Relaxed crystal structures

La2Th (Immm), relaxed in r2SCAN:
{"group": "Immm", "cell": {"a": 3.638, "b": 11.027, "c": 5.2}, "sites": [["Th", "2a", 0, 0, 0], ["La", "4g", 0, 0.3407, 0]]}

La2Th (P-3m1), relaxed in r2SCAN:
{"group": "P-3m1", "cell": {"a": 3.645, "c": 9.195}, "sites": [["Th", "1a", 0, 0, 0], ["La", "2d", "1/3", "2/3", 0.3133]]}

La2Th (R-3m), relaxed in r2SCAN:
{"group": "R-3m", "cell": {"a": 3.683, "c": 27.241}, "sites": [["Th", "3a", 0, 0, 0], ["La", "6c", 0, 0, 0.2288]]}

La2Th (R3m), relaxed in r2SCAN:
{"group": "R3m", "cell": {"a": 3.683, "c": 27.042}, "sites": [["La", "3a", 0, 0, 0], ["La", "3a", 0, 0, 0.2155], ["Th", "3a", 0, 0, 0.7744]]}

La2Th (P63mc), relaxed in r2SCAN:
{"group": "P6_3mc", "cell": {"a": 3.665, "c": 18.21}, "sites": [["La", "2a", 0, 0, 0], ["Th", "2b", "1/3", "2/3", 0.1575], ["La", "2b", "1/3", "2/3", 0.8144]]}
